Relaxed point defects in GaVO4 (I-4)

Each is one defect in a periodic cell, named by the atoms that it adds and removes. Nearby atoms may have rearranged, and its site needn't be the most stable one. Unless it was free, the lattice is the bulk crystal's, which may come from another functional.

Mn in place of one Ga atom (Ga7MnO32V8, atomic moments summing to 3.8 μB), relaxed in HSE06:
48
Lattice="-10.758 0 0 0 -10.758 0 -5.379 -5.379 8.0327" pbc="T T T"
Ga -10.765 -5.379 0.129
Ga -5.374 -5.385 0.091
O -10.575 -9.374 0.895
O -10.956 -1.416 0.868
O -5.807 -1.444 1.006
O -4.929 -9.356 1.063
O -5.945 -6.774 1.121
O -11.438 -6.743 1.134
O -10.096 -4.039 1.168
O -4.795 -4.023 1.152
V -10.951 -8.137 1.982
V -10.576 -2.625 1.986
V -5.46 -8.098 2.067
V -5.29 -2.671 2.054
O -9.586 -7.754 2.911
O -11.942 -2.985 2.92
O -12.206 -8.725 2.957
O -6.773 -8.656 2.986
O -3.995 -2.098 2.991
O -9.321 -2.02 2.95
O -4.198 -7.612 3.096
O -6.572 -3.131 3.068
Ga -13.347 -13.402 4.012
Ga -8.178 -8.097 4.002
Ga -7.986 -13.32 4.053
Ga -2.77 -8.173 4.069
O -7.724 -6.575 4.883
O -13.791 -4.173 4.889
O -12.793 -6.776 4.983
O -8.704 -3.964 4.974
O -12.921 -12.097 5.206
O -7.487 -11.966 5.157
O -14.022 -9.533 5.17
O -8.604 -9.409 5.191
V -13.407 -5.485 5.894
V -8.087 -5.254 5.885
V -8.048 -10.699 6.143
V -13.467 -10.801 6.156
O -14.839 -6.04 6.621
O -6.645 -4.701 6.597
O -9.253 -5.728 7.031
O -12.231 -5 7.03
O -14.755 -11.339 7.127
O -9.344 -11.271 7.083
O -12.173 -10.239 7.106
O -6.768 -10.161 7.124
Mn -5.382 -5.385 7.752
Ga -10.746 -5.379 8.019

Mn in place of one Ga atom (Ga7MnO32V8, charge -1, atomic moments summing to 4.7 μB), loosely relaxed in HSE06:
48
Lattice="-10.758 0 0 0 -10.758 0 -5.379 -5.379 8.0327" pbc="T T T"
Ga -10.753 -5.458 0.142
Ga -5.377 -5.468 0.086
O -5.757 -1.614 0.809
O -11.223 -1.709 0.936
O -11.389 -6.899 1.028
O -5.974 -6.943 0.967
O -5.026 -9.555 1.126
O -10.293 -9.417 1.243
O -10.131 -4.214 1.299
O -4.802 -4.194 1.253
V -5.619 -8.238 2.013
V -5.217 -2.712 1.986
V -10.972 -8.176 2.095
V -10.609 -2.751 2.061
O -7.044 -8.697 2.825
O -3.853 -2.085 2.782
O -9.245 -2.011 2.809
O -12.395 -8.766 2.87
O -4.446 -7.743 3.126
O -6.451 -2.997 3.107
O -9.835 -7.614 3.244
O -11.816 -3.096 3.225
Ga -13.339 -13.304 4.024
Ga -7.974 -13.275 3.996
Ga -2.863 -8.054 3.997
Ga -8.254 -8.025 4.027
O -12.973 -6.495 4.652
O -7.55 -6.543 4.787
O -12.967 -11.814 5.024
O -8.587 -3.917 4.968
O -7.509 -11.871 5.076
O -13.967 -3.88 5.076
O -14.007 -9.254 5.327
O -8.58 -9.315 5.286
V -13.356 -5.303 5.827
V -8.011 -5.272 5.851
V -8.042 -10.67 6.147
V -13.466 -10.643 6.138
O -6.682 -4.81 6.718
O -14.516 -5.918 6.824
O -11.97 -4.92 6.761
O -9.211 -5.836 6.932
O -14.737 -11.278 7.066
O -9.338 -11.292 7.063
O -12.146 -10.213 7.131
O -6.754 -10.202 7.151
Ga -10.691 -5.48 7.904
Mn -16.063 -5.467 7.968

Mn in place of one Ga atom (Ga7MnO32V8, charge +3, atomic moments summing to 1 μB), relaxed in HSE06:
48
Lattice="-10.758 0 0 0 -10.758 0 -5.379 -5.379 8.0327" pbc="T T T"
Mn -10.687 -10.728 0.01
Ga -5.355 -5.394 0.007
Ga -5.324 -10.762 0.136
O -10.179 -9.508 0.961
O -11.248 -6.789 0.968
O -5.802 -6.823 1.047
O -10.308 -3.934 1.012
O -5.938 -1.429 1.034
O -11.241 -1.174 0.952
O -4.968 -4.017 1.138
O -4.775 -9.39 1.15
V -10.692 -7.987 1.982
V -10.887 -2.725 1.995
V -5.262 -8.041 2.073
V -5.557 -2.74 2.058
O -12.359 -3.126 2.648
O -9.294 -7.528 2.747
O -6.978 -3.226 2.876
O -3.93 -7.49 2.994
O -11.861 -8.452 3.065
O -6.532 -8.503 3.111
O -9.793 -2.315 3.176
O -4.374 -2.272 3.194
Ga -8.156 -13.288 4.043
Ga -7.988 -7.963 4.008
Ga -2.839 -2.751 3.993
Ga -13.415 -8.191 4.055
O -7.662 -11.76 4.84
O -13.889 -9.699 4.907
O -7.667 -6.362 4.903
O -13.791 -4.366 4.907
O -12.898 -12.301 5.126
O -8.658 -9.171 5.162
O -12.925 -6.932 5.345
O -8.493 -3.789 5.38
V -13.388 -10.911 5.994
V -8.092 -10.564 5.978
V -13.324 -5.481 6.046
V -8.058 -5.238 6.061
O -12.107 -10.337 6.922
O -6.724 -10.138 6.906
O -14.687 -11.336 7.015
O -9.292 -11.164 6.991
O -12.093 -4.907 7.009
O -14.834 -5.886 7.128
O -9.238 -5.805 7.086
O -6.496 -4.823 7.064
Ga -5.363 -10.736 7.908
